Relaxed structures from a DFT study of an O vacancy holding one H in amorphous In-Ga-Zn oxide (In:Ga:Zn = 1:2:1)

They can include metastable forms and reference structures, such as a clean host or a free molecule. Learned potentials proposed many of the starting structures, and made any amorphous part.

A periodic cell (Ga36HIn18O98Zn18, charge -1), relaxed in HSE06:
171
Lattice="13.0226 0 0 0 13.0226 0 0 0 13.0226" pbc="T T T"
O 5.197 4.634 0.018
Ga 1.59 8.055 0.016
O 11.057 12.939 0.028
Zn 7.087 1.555 0.247
O 0.933 12.142 0.245
O 6.5 9.23 0.463
Ga 6.105 7.429 0.573
O 2.267 6.448 0.69
O 10.934 2.827 0.841
Zn 9.104 6.833 0.752
O 7.415 3.567 0.902
O 4.068 11.148 0.866
O 5.987 0.116 1.095
Ga 10.806 9.181 1.057
Zn 2.197 10.937 1.169
O 1.426 9.224 1.4
O 8.674 1.184 1.473
O 9.988 5.323 1.645
O 11.807 7.661 1.56
In 12.34 12.175 1.551
O 4.464 2.625 1.749
O 9.185 8.56 1.708
In 5.79 10.704 1.984
In 9.178 3.171 2.078
In 5.793 4.44 2.075
O 11.61 10.4 2.108
O 5.883 6.584 2.181
Zn 12.508 2.898 2.274
Ga 11.62 6 2.339
O 7.894 11.32 2.334
O 1.337 2.082 2.486
O 12.922 4.758 2.467
In 2.037 5.419 2.6
Zn 5.009 0.811 2.678
Zn 0.147 8.554 2.671
Ga 8.197 0.057 2.794
O 12.19 0.791 2.916
Ga 2.96 2.935 2.956
Ga 8.335 9.601 2.987
O 0.978 11.841 3.064
O 6.597 9.114 3.216
O 0.994 6.979 3.524
Ga 1.032 0.652 3.569
O 10.685 3.025 3.602
Ga 5.351 7.713 3.639
O 4.022 9.063 3.628
O 5.16 11.91 3.66
O 6.855 0.979 3.77
O 8.072 3.966 3.771
O 3.691 6.422 3.846
O 3.5 1.356 3.875
O 9.602 0.018 4.048
O 5.194 3.931 3.972
Ga 10.928 1.281 4.194
O 11.121 6.349 4.191
O 9.456 9.686 4.44
O 12.51 9.087 4.531
Ga 0.254 10.787 4.473
Zn 3.792 10.754 4.498
Zn 10.73 8.286 4.646
In 9.713 4.82 4.736
In 2.504 8.007 4.665
In 6.702 2.881 5.027
Ga 6.24 12.641 4.988
Ga 4.644 5.335 5.136
Zn 0.049 5.944 5.093
O 1.876 10.133 5.098
O 5.845 6.8 5.186
O 1.203 0.679 5.389
In 9.786 11.494 5.422
O 0.694 4.131 5.472
O 12.054 11.694 5.505
O 7.593 11.692 5.753
In 3.301 0.792 5.892
O 11.598 1.314 5.877
O 5.603 0.964 6.137
H 3.43 5.089 6.127
O 8.922 6.242 6.126
O 1.183 7.185 6.133
O 3.836 11.834 6.13
Zn 12.179 3.148 6.195
O 10.365 3.745 6.351
O 7.947 2.134 6.541
O 5.964 4.371 6.489
Ga 12.832 0.041 6.604
Zn 7.03 6.117 6.553
Zn 12.853 8.547 6.595
O 3.594 8.559 6.615
Ga 1.786 3.756 6.893
O 10.861 8.534 6.892
O 3.151 2.558 6.958
In 2.496 10.563 7.136
O 11.868 5.99 7.151
Ga 10.239 6.742 7.307
Ga 9.319 2.881 7.509
Zn 7.176 10.945 7.507
O 10.169 11.524 7.513
Ga 6.853 1.038 7.59
O 1.216 12.251 7.596
Zn 4.798 3.386 7.731
Ga 5 8.461 7.798
O 0.15 3.226 7.926
In 2.224 7.285 7.913
O 1.039 9.256 7.971
O 8.37 9.485 8.031
O 6.441 7.336 8.055
Ga 10.17 9.776 8.129
O 2.14 5.104 8.158
O 5.481 10.205 8.168
O 12.123 0.48 8.412
O 7.272 12.581 8.529
O 9.364 1.445 8.688
Ga 10.39 12.959 8.74
O 6.007 2.117 8.764
In 12.924 5.258 8.793
O 9.227 4.027 8.963
O 9.239 6.865 8.955
Ga 7.801 8.061 9
O 3.836 7.881 9.109
O 2.879 11.018 9.245
O 0.806 7.015 9.442
Ga 1.312 12.079 9.417
O 4.118 3.636 9.619
In 12.904 2.049 9.66
Ga 4.625 10.841 9.706
O 10.831 9.327 9.785
Ga 2.629 4.608 9.949
Ga 9.682 5.419 10.067
O 11.468 5.737 10.189
In 0.884 8.943 10.15
O 0.931 3.887 10.345
O 1.234 0.597 10.44
Ga 5.552 2.807 10.389
O 0.309 10.899 10.397
O 10.201 12.152 10.363
Zn 7.014 12.771 10.4
In 8.981 2.605 10.518
O 5.104 12.339 10.638
O 7.031 3.778 10.822
O 7.974 8.65 10.774
O 5.195 9.465 10.831
O 11.118 2.193 10.869
O 3.134 6.052 10.915
Ga 3.947 7.923 10.948
Zn 11.558 10.932 10.897
Ga 9.782 8.777 11.201
O 8.135 1.002 11.58
O 2.465 8.822 11.573
O 9.267 4.528 11.659
Ga 12.019 6.665 11.718
Ga 6.754 9.726 11.752
O 7.511 11.379 11.769
O 5.36 1.909 11.99
O 13.02 8.139 11.976
O 10.256 7.272 12.113
In 9.281 12.275 12.247
Ga 1.384 0.61 12.323
Zn 0.794 3.93 12.347
Ga 7.111 4.666 12.402
O 10.35 10.096 12.436
O 4.683 7.24 12.498
Ga 11.476 1.646 12.584
O 2.717 3.908 12.592
Ga 3.606 5.633 12.65
In 4.654 12.691 12.601
O 0.254 2.009 12.666
O 12.465 5.236 12.742
O 3.072 0.978 12.833
Zn 10.719 4.508 12.914
O 7.471 6.41 12.858
Ga 3.961 2.65 12.996

A periodic cell (Ga36HIn18O98Zn18, charge +1), relaxed in r2SCAN:
171
Lattice="13.0226 0 0 0 13.0226 0 0 0 13.0226" pbc="T T T"
Ga 3.978 2.758 0.017
O 5.14 4.568 0.029
O 11.01 12.962 0.094
O 0.92 12.201 0.236
Zn 7.11 1.519 0.268
O 2.234 6.669 0.359
O 6.497 9.213 0.472
Ga 6.006 7.438 0.632
Zn 9.01 6.852 0.739
O 4.069 11.182 0.796
O 10.941 2.888 0.891
O 7.379 3.557 0.929
Ga 10.808 9.075 0.886
O 6.023 0.028 1.086
Zn 2.22 11.119 1.226
O 1.549 9.342 1.363
O 8.641 1.188 1.538
O 11.9 7.574 1.491
In 12.306 12.156 1.547
O 9.881 5.346 1.657
In 1.291 5.572 1.741
O 9.236 8.525 1.725
O 4.513 2.549 1.785
In 5.923 10.832 1.817
O 11.708 10.269 1.925
In 9.134 3.172 2.097
In 5.784 4.405 2.156
O 5.65 6.576 2.236
O 8.01 11.317 2.289
Zn 12.396 2.881 2.363
Ga 11.367 6.111 2.455
Zn 0.14 8.708 2.491
O 1.345 2.241 2.592
Zn 5.065 0.696 2.694
O 12.665 4.792 2.673
O 2.875 4.619 2.845
Ga 8.188 0.048 2.873
O 12.178 0.848 2.935
Ga 3.092 2.736 2.992
Ga 8.42 9.609 2.985
O 0.971 11.886 3.015
O 6.661 9.132 3.239
O 1.163 6.95 3.338
Ga 1.016 0.696 3.538
O 10.613 3.032 3.646
O 5.191 11.787 3.586
H 2.797 5.023 3.724
Ga 5.511 7.773 3.706
O 3.967 8.793 3.711
O 6.784 0.867 3.832
O 7.971 3.989 3.765
O 3.501 1.169 3.887
O 5.139 3.771 4.035
O 9.605 0.055 4.107
Ga 10.93 1.314 4.286
O 11.095 6.436 4.284
O 12.73 9.102 4.359
O 9.555 9.727 4.418
Zn 3.854 10.667 4.365
Ga 0.292 10.846 4.489
In 2.226 8.194 4.667
Zn 10.934 8.438 4.736
In 9.644 4.819 4.753
Zn 0.171 5.851 4.768
In 6.739 2.731 5.054
O 5.6 6.61 5.136
O 1.997 10.314 5.056
Ga 6.016 12.534 5.154
O 1.163 0.706 5.35
Ga 4.606 5.014 5.379
O 0.787 4.149 5.504
In 9.715 11.513 5.456
O 12.07 11.722 5.498
O 7.519 11.655 5.768
In 3.196 0.731 5.97
O 11.611 1.387 5.97
O 4.115 11.869 6.019
O 8.798 6.222 6.136
O 1.165 7.072 6.056
O 5.739 1.054 6.26
Zn 12.347 3.2 6.303
Ga 2.427 4.21 6.341
O 10.519 3.938 6.353
O 8.151 2.224 6.542
Ga 12.849 0.047 6.602
O 5.913 4.291 6.576
Zn 6.932 6.05 6.565
O 3.589 8.61 6.575
O 10.776 8.555 6.833
O 3.203 2.58 6.867
Zn 12.722 8.049 7.086
In 2.62 10.57 7.117
Ga 10.118 6.741 7.293
O 11.854 6.254 7.365
Ga 9.584 2.947 7.522
Zn 7.178 10.948 7.545
O 10.164 11.52 7.503
O 1.427 12.368 7.496
Ga 7.147 1.059 7.616
Zn 4.882 3.038 7.777
In 2.294 7.239 7.843
Ga 5.02 8.506 7.754
O 1.06 9.221 7.876
O 2.224 5.074 8.021
O 6.45 7.362 7.973
O 8.35 9.488 8.091
Ga 10.153 9.781 8.116
O 5.442 10.258 8.135
O 12.39 3.323 8.233
O 12.216 0.296 8.447
O 7.472 12.562 8.551
O 9.47 1.471 8.661
Ga 10.408 12.93 8.735
O 6.24 2.046 8.864
In 12.899 5.218 8.885
O 9.285 4.053 8.998
O 9.236 6.863 9
O 3.89 7.835 9.037
Ga 7.782 8.034 9.015
O 2.875 11.012 9.21
Ga 1.309 12.141 9.339
O 0.852 7 9.365
O 4.128 3.385 9.625
In 12.807 2.004 9.702
O 10.885 9.308 9.742
Ga 4.616 10.846 9.721
Ga 2.737 4.531 9.756
In 0.889 8.979 10.02
Ga 9.745 5.425 10.112
O 1.067 3.849 10.284
O 0.317 10.939 10.302
O 1.249 0.629 10.416
Ga 5.628 2.741 10.441
O 11.516 5.788 10.405
O 10.202 12.156 10.368
Zn 7.023 12.764 10.386
In 8.965 2.601 10.51
O 5.098 12.377 10.592
O 3.294 5.923 10.787
O 7.987 8.585 10.805
O 5.243 9.427 10.767
O 7.059 3.792 10.853
Ga 3.998 7.888 10.862
Zn 11.587 10.961 10.862
O 11.053 2.207 10.953
Ga 9.801 8.81 11.148
O 2.535 8.898 11.372
O 8.124 0.991 11.594
O 9.279 4.622 11.745
Ga 6.767 9.693 11.742
O 7.46 11.368 11.788
Ga 12.086 6.753 11.895
O 0.011 8.292 11.929
O 5.383 1.903 12.071
Zn 0.816 3.864 12.197
Ga 1.377 0.646 12.291
O 10.345 7.475 12.312
In 9.268 12.234 12.259
Ga 7.131 4.657 12.438
O 10.313 10.168 12.367
O 4.675 7.239 12.455
O 0.222 2.03 12.647
Ga 3.621 5.639 12.571
In 4.625 12.777 12.558
Ga 11.432 1.657 12.65
O 3.045 1.098 12.829
Zn 10.784 4.561 12.947
O 12.628 5.273 12.896
O 7.371 6.404 12.946
Ga 1.66 8.351 12.886
O 2.594 4.03 13.002

A periodic cell (Ga36HIn18O98Zn18, charge +1), relaxed in HSE06:
171
Lattice="13.0226 0 0 0 13.0226 0 0 0 13.0226" pbc="T T T"
O 5.137 4.569 0.004
O 11 12.965 0.085
O 0.927 12.215 0.245
Zn 7.122 1.527 0.261
O 2.249 6.658 0.38
O 6.46 9.228 0.471
Ga 5.998 7.447 0.619
Zn 9.009 6.849 0.756
O 10.926 2.887 0.883
O 7.377 3.584 0.948
Ga 10.788 9.069 0.87
O 4.075 11.219 0.851
O 6.031 0.038 1.086
Zn 2.213 11.104 1.23
O 1.544 9.327 1.346
O 8.657 1.221 1.528
O 11.885 7.579 1.49
In 12.303 12.144 1.518
O 9.896 5.348 1.657
O 9.218 8.539 1.714
O 4.491 2.562 1.763
In 1.357 5.595 1.802
O 11.693 10.273 1.882
In 5.917 10.837 1.852
In 9.145 3.191 2.112
In 5.739 4.423 2.102
O 5.62 6.592 2.219
Zn 12.397 2.878 2.344
O 7.999 11.323 2.308
Ga 11.399 6.094 2.436
Zn 0.119 8.726 2.472
O 1.329 2.176 2.608
O 12.705 4.79 2.611
Zn 5.107 0.721 2.695
Ga 8.246 0.056 2.838
O 12.162 0.813 2.91
O 2.875 4.567 2.898
Ga 3.058 2.684 2.952
Ga 8.421 9.613 2.988
O 0.941 11.858 3.011
O 6.662 9.137 3.231
O 1.185 6.956 3.371
Ga 0.954 0.649 3.559
O 10.665 3.03 3.626
O 5.228 11.797 3.645
Ga 5.507 7.782 3.696
O 6.856 0.897 3.804
O 8.066 3.972 3.81
H 2.787 4.919 3.796
O 3.978 8.812 3.751
O 3.59 1.206 3.894
O 5.246 3.816 4.005
O 9.625 0.054 4.104
Ga 10.944 1.315 4.269
O 11.121 6.409 4.269
O 12.7 9.104 4.325
O 9.558 9.72 4.414
Zn 3.893 10.668 4.47
Ga 0.281 10.827 4.49
In 2.234 8.205 4.686
Zn 10.933 8.422 4.744
In 9.697 4.825 4.774
Zn 0.182 5.876 4.807
In 6.778 2.766 5.045
O 5.608 6.623 5.12
O 1.966 10.284 5.064
Ga 6.179 12.578 5.073
O 1.215 0.627 5.35
Ga 4.636 5.015 5.346
In 9.764 11.503 5.438
O 0.793 4.161 5.511
O 12.064 11.714 5.494
O 7.586 11.645 5.763
In 3.262 0.733 5.934
O 11.681 1.381 5.919
O 8.816 6.215 6.139
O 1.164 7.101 6.074
O 3.997 11.834 6.1
O 5.748 1.001 6.208
Zn 12.352 3.196 6.315
Ga 2.438 4.204 6.331
O 10.501 3.874 6.355
Zn 6.936 6.082 6.549
Ga 12.854 0.031 6.607
O 8.105 2.218 6.567
O 5.919 4.302 6.567
O 3.578 8.615 6.595
O 3.219 2.573 6.845
O 10.782 8.55 6.85
In 2.553 10.586 7.132
Zn 12.724 8.018 7.16
Ga 10.105 6.76 7.31
O 11.825 6.229 7.365
Ga 9.53 2.946 7.533
Zn 7.184 10.957 7.541
O 10.16 11.519 7.494
O 1.335 12.32 7.549
Ga 7.083 1.055 7.616
Zn 4.857 3.103 7.79
In 2.311 7.235 7.839
Ga 5.006 8.527 7.764
O 1.061 9.221 7.91
O 2.274 5.085 8.004
O 6.438 7.381 7.966
O 8.346 9.486 8.084
Ga 10.141 9.786 8.11
O 12.437 3.335 8.235
O 5.463 10.259 8.163
O 12.169 0.345 8.428
O 7.446 12.574 8.55
O 9.451 1.476 8.673
Ga 10.389 12.936 8.719
O 6.17 2.037 8.849
In 12.876 5.221 8.895
O 9.27 4.047 9.011
O 9.203 6.859 8.999
O 3.89 7.834 9.045
Ga 7.764 8.046 9.013
O 2.873 11.029 9.226
O 0.821 7.007 9.305
Ga 1.303 12.123 9.38
O 4.137 3.438 9.646
In 12.788 1.999 9.69
O 10.848 9.302 9.737
Ga 4.61 10.858 9.723
Ga 2.72 4.551 9.752
In 0.914 8.966 10.028
Ga 9.72 5.428 10.107
O 1.061 3.864 10.282
O 0.319 10.912 10.331
O 10.213 12.152 10.346
O 1.204 0.625 10.428
Ga 5.623 2.746 10.439
O 11.483 5.814 10.38
Zn 7.014 12.756 10.392
In 8.976 2.592 10.515
O 5.098 12.363 10.633
O 3.245 5.946 10.789
O 7.963 8.59 10.801
O 5.227 9.443 10.78
Zn 11.577 10.93 10.839
O 7.071 3.762 10.864
Ga 4 7.9 10.863
O 11.055 2.214 10.958
Ga 9.772 8.814 11.146
O 2.532 8.886 11.383
O 8.136 0.987 11.589
O 9.261 4.638 11.742
Ga 6.752 9.705 11.746
O 7.486 11.359 11.775
Ga 12.059 6.753 11.881
O 0.023 8.259 11.905
O 5.379 1.906 12.065
Zn 0.808 3.881 12.198
In 9.286 12.232 12.215
Ga 1.367 0.659 12.298
O 10.337 7.494 12.315
Ga 7.164 4.657 12.434
O 4.684 7.223 12.432
O 10.3 10.167 12.353
Ga 3.617 5.635 12.551
In 4.622 12.781 12.582
Ga 11.43 1.658 12.653
O 0.216 2.039 12.664
O 3.046 1.099 12.798
Zn 10.773 4.556 12.943
O 12.594 5.276 12.856
Ga 1.65 8.324 12.884
Ga 3.972 2.757 13.016
O 2.598 4.029 12.991
O 7.368 6.403 12.961

A periodic cell (Ga36HIn18O98Zn18, charge +1), relaxed in r2SCAN:
171
Lattice="13.0226 0 0 0 13.0226 0 0 0 13.0226" pbc="T T T"
O 11.044 12.964 0.063
O 0.924 12.133 0.187
Zn 7.079 1.563 0.256
O 2.156 6.553 0.355
O 6.514 9.211 0.432
Ga 6.035 7.434 0.562
Zn 9.03 6.876 0.67
O 4.091 11.149 0.816
O 10.946 2.885 0.891
O 7.311 3.581 0.965
Ga 10.813 9.214 0.982
O 6.068 13.005 1.05
Zn 2.231 11.055 1.18
O 1.508 9.294 1.329
O 8.675 1.225 1.447
O 11.861 7.673 1.437
O 9.89 5.379 1.637
In 12.376 12.244 1.564
O 4.537 2.441 1.725
O 9.231 8.555 1.682
In 5.952 10.811 1.814
In 1.582 5.573 2.035
O 11.693 10.399 2.023
In 9.107 3.216 2.087
In 5.523 4.472 2.116
O 5.704 6.628 2.18
O 8.054 11.318 2.245
Zn 12.473 2.941 2.329
Ga 11.416 6.146 2.356
Zn 0.139 8.701 2.519
Zn 5.046 0.685 2.626
O 3.291 4.668 2.563
O 12.745 4.871 2.607
O 1.413 2.417 2.669
Ga 8.244 0.063 2.761
O 12.302 0.924 2.897
Ga 3.207 2.868 3.04
Ga 8.464 9.628 2.991
O 1.047 11.953 3.024
O 6.7 9.188 3.23
O 1.123 7.042 3.412
Ga 1.219 0.788 3.556
O 10.665 3.068 3.632
O 5.227 11.828 3.588
O 6.858 0.906 3.743
Ga 5.573 7.796 3.657
O 4.044 8.85 3.67
O 3.394 1.131 3.823
O 8.028 3.974 3.812
O 9.675 0.027 3.973
O 5.059 3.674 4.045
Ga 10.975 1.303 4.166
O 11.134 6.421 4.233
O 12.727 9.106 4.369
O 9.59 9.714 4.433
Zn 3.894 10.702 4.391
Ga 0.313 10.849 4.432
In 2.348 8.201 4.645
In 9.689 4.818 4.746
Zn 0.067 5.798 4.716
Zn 10.974 8.43 4.798
In 6.705 2.79 5.015
O 5.665 6.601 5.035
O 1.998 10.263 5.002
Ga 6.221 12.589 4.995
Ga 4.459 5.077 5.316
O 1.187 0.784 5.403
O 0.66 4.09 5.433
In 9.821 11.546 5.402
O 12.098 11.72 5.463
H 2.269 5.985 5.74
O 7.623 11.682 5.725
In 3.289 0.706 5.938
O 11.521 1.304 5.904
O 1.586 6.687 5.97
O 5.652 0.969 6.137
Zn 12.16 3.114 6.138
O 8.808 6.211 6.107
O 3.994 11.789 6.07
O 10.439 3.904 6.443
O 8.013 2.175 6.54
O 5.845 4.33 6.519
Zn 6.906 6.06 6.475
Ga 12.85 0.06 6.573
O 3.587 8.581 6.566
O 3.158 2.521 6.93
Ga 1.755 3.676 6.857
O 10.786 8.514 6.902
In 2.57 10.563 7.085
O 11.874 6.178 7.251
Ga 10.107 6.696 7.285
Ga 9.377 2.929 7.524
Zn 12.616 8.01 7.527
Zn 7.18 10.968 7.48
O 10.177 11.539 7.486
O 1.332 12.298 7.514
Ga 6.944 1.038 7.58
Ga 5.031 8.514 7.722
Zn 4.788 3.265 7.785
O 1.106 9.151 7.806
O 0.12 3.191 7.894
In 2.361 7.191 7.899
O 6.443 7.354 7.936
O 8.326 9.497 8.037
O 2.163 5.028 8.133
Ga 10.115 9.807 8.107
O 5.467 10.255 8.114
O 12.167 0.399 8.403
O 7.382 12.58 8.515
O 9.433 1.481 8.687
Ga 10.389 12.951 8.726
O 6.08 2.088 8.78
In 12.902 5.161 8.821
O 9.262 4.059 8.996
O 9.222 6.858 8.972
Ga 7.772 8.041 8.972
O 3.905 7.895 9.058
O 0.671 7.089 9.188
O 2.852 10.954 9.221
Ga 1.327 12.126 9.347
In 12.857 2.002 9.643
O 4.091 3.463 9.664
O 10.865 9.308 9.716
Ga 4.623 10.853 9.676
Ga 2.645 4.501 9.918
In 0.979 9.017 10.028
Ga 9.695 5.444 10.128
O 0.911 3.853 10.323
O 11.503 5.722 10.251
O 0.286 10.929 10.257
O 1.263 0.62 10.405
Ga 5.593 2.731 10.418
O 10.194 12.148 10.354
Zn 7.038 12.766 10.374
In 8.982 2.616 10.536
O 5.104 12.373 10.557
O 3.126 6.029 10.769
O 7.984 8.616 10.752
O 5.234 9.465 10.777
O 11.127 2.215 10.904
O 7.03 3.765 10.851
Ga 4.006 7.944 10.888
Zn 11.567 10.936 10.855
Ga 9.805 8.769 11.133
O 2.524 8.9 11.436
O 8.126 0.998 11.575
O 9.27 4.541 11.71
Ga 6.788 9.712 11.713
Ga 12.048 6.694 11.769
O 0.007 8.212 11.832
O 7.495 11.38 11.761
O 5.376 1.857 12.032
O 10.257 7.272 12.088
Ga 1.38 0.609 12.285
Zn 0.74 3.875 12.293
In 9.278 12.275 12.26
O 4.652 7.217 12.439
O 10.352 10.104 12.37
Ga 7.049 4.636 12.45
Ga 3.579 5.616 12.52
In 4.656 12.711 12.541
Ga 11.456 1.673 12.633
O 2.654 3.914 12.609
O 0.251 1.996 12.723
O 3.056 0.991 12.828
O 12.515 5.26 12.82
Zn 10.731 4.544 12.936
O 7.391 6.402 12.86
Ga 1.589 8.239 12.888
Ga 3.951 2.665 12.997
O 5.116 4.578 12.989

A periodic cell (Ga36HIn18O98Zn18, charge +1), relaxed in HSE06:
171
Lattice="13.0226 0 0 0 13.0226 0 0 0 13.0226" pbc="T T T"
O 11.027 12.971 0.064
O 0.923 12.15 0.199
Zn 7.09 1.571 0.259
O 2.185 6.556 0.374
O 6.484 9.224 0.424
Ga 6.027 7.442 0.558
Zn 9.037 6.873 0.672
O 4.096 11.173 0.834
O 10.944 2.882 0.888
O 7.307 3.598 0.984
Ga 10.807 9.209 0.97
O 6.065 13.017 1.052
Zn 2.229 11.042 1.162
O 1.504 9.285 1.307
O 11.851 7.674 1.444
O 8.672 1.256 1.471
In 12.366 12.233 1.549
O 9.907 5.378 1.632
O 4.506 2.441 1.709
O 9.222 8.57 1.667
In 5.945 10.821 1.829
O 11.684 10.401 1.992
In 9.113 3.232 2.096
In 5.486 4.476 2.105
In 1.613 5.611 2.06
O 5.662 6.636 2.167
Zn 12.459 2.949 2.338
O 8.033 11.33 2.266
Ga 11.43 6.138 2.352
Zn 0.137 8.706 2.509
Zn 5.063 0.705 2.641
O 3.264 4.629 2.596
O 12.78 4.889 2.586
O 1.379 2.36 2.673
Ga 8.252 0.074 2.76
O 12.276 0.887 2.889
Ga 3.157 2.83 3.004
Ga 8.457 9.634 2.982
O 1.022 11.934 3.033
O 6.699 9.183 3.207
O 1.149 7.061 3.431
Ga 1.148 0.753 3.569
O 10.701 3.067 3.622
O 5.241 11.829 3.613
O 6.873 0.922 3.746
Ga 5.575 7.797 3.651
O 4.054 8.858 3.7
O 3.433 1.159 3.833
O 8.096 3.961 3.84
O 9.662 0.034 3.99
O 5.139 3.713 4.025
Ga 10.969 1.301 4.16
O 11.142 6.404 4.226
O 12.695 9.112 4.345
O 9.576 9.719 4.426
Zn 3.902 10.707 4.433
Ga 0.3 10.835 4.441
Zn 0.084 5.8 4.707
In 2.378 8.197 4.67
In 9.722 4.819 4.768
Zn 10.959 8.43 4.796
In 6.733 2.816 5.014
O 5.679 6.614 5.029
O 1.977 10.236 5.015
Ga 6.261 12.606 4.982
Ga 4.475 5.076 5.303
O 1.202 0.738 5.405
O 0.662 4.094 5.442
In 9.817 11.541 5.395
O 12.084 11.71 5.462
O 7.634 11.678 5.727
H 2.266 5.992 5.756
In 3.308 0.724 5.913
O 11.552 1.302 5.877
O 1.596 6.696 5.983
O 5.654 0.949 6.132
O 8.826 6.206 6.114
O 3.931 11.797 6.094
Zn 12.166 3.108 6.162
O 10.431 3.872 6.447
O 5.86 4.331 6.518
Zn 6.91 6.075 6.47
Ga 12.842 0.044 6.572
O 7.993 2.175 6.553
O 3.582 8.589 6.588
O 3.15 2.511 6.936
Ga 1.769 3.689 6.852
O 10.789 8.515 6.908
In 2.533 10.567 7.092
O 11.861 6.173 7.27
Ga 10.106 6.708 7.297
Ga 9.354 2.928 7.533
Zn 12.615 7.999 7.543
Zn 7.186 10.975 7.488
O 10.17 11.541 7.478
O 1.266 12.248 7.537
Ga 6.916 1.042 7.583
Ga 5.029 8.523 7.732
Zn 4.784 3.279 7.781
O 1.113 9.137 7.832
O 0.132 3.204 7.903
In 2.37 7.19 7.907
O 6.447 7.372 7.935
O 8.329 9.498 8.044
O 2.167 5.034 8.132
Ga 10.112 9.813 8.101
O 5.471 10.258 8.122
O 12.145 0.435 8.384
O 7.366 12.592 8.517
O 9.426 1.486 8.696
Ga 10.386 12.961 8.712
O 6.061 2.088 8.785
In 12.909 5.16 8.819
O 9.238 4.054 8.999
O 9.215 6.855 8.976
Ga 7.773 8.044 8.975
O 3.916 7.872 9.06
O 0.676 7.079 9.18
O 2.863 10.975 9.214
Ga 1.324 12.107 9.361
In 12.853 2.003 9.635
O 4.104 3.497 9.668
O 10.849 9.301 9.707
Ga 4.626 10.863 9.675
Ga 2.642 4.506 9.913
In 0.988 8.996 10.033
Ga 9.696 5.435 10.118
O 11.501 5.721 10.232
O 0.915 3.846 10.31
O 0.303 10.9 10.275
O 10.225 12.146 10.333
O 1.23 0.606 10.403
Ga 5.598 2.751 10.417
Zn 7.034 12.77 10.38
In 8.991 2.621 10.542
O 5.111 12.358 10.591
O 3.101 6.032 10.771
O 7.979 8.614 10.753
O 5.236 9.472 10.771
Zn 11.572 10.905 10.838
O 11.133 2.211 10.903
O 7.036 3.767 10.874
Ga 4.016 7.952 10.883
Ga 9.797 8.763 11.127
O 2.528 8.889 11.43
O 8.144 1.001 11.575
O 9.285 4.538 11.696
Ga 6.786 9.719 11.711
O 7.529 11.369 11.743
Ga 12.041 6.683 11.752
O 0.024 8.182 11.819
O 5.377 1.87 12.025
O 10.263 7.276 12.084
In 9.301 12.276 12.209
Ga 1.372 0.611 12.278
Zn 0.745 3.872 12.278
O 4.673 7.201 12.409
O 10.359 10.092 12.354
Ga 7.034 4.64 12.469
Ga 3.58 5.615 12.504
Ga 11.457 1.674 12.633
O 2.66 3.916 12.603
In 4.657 12.721 12.556
O 0.248 1.995 12.714
O 3.056 0.992 12.782
O 12.514 5.258 12.797
Zn 10.736 4.538 12.934
O 7.387 6.401 12.882
Ga 1.594 8.223 12.878
Ga 3.945 2.66 12.979
O 5.11 4.585 12.996
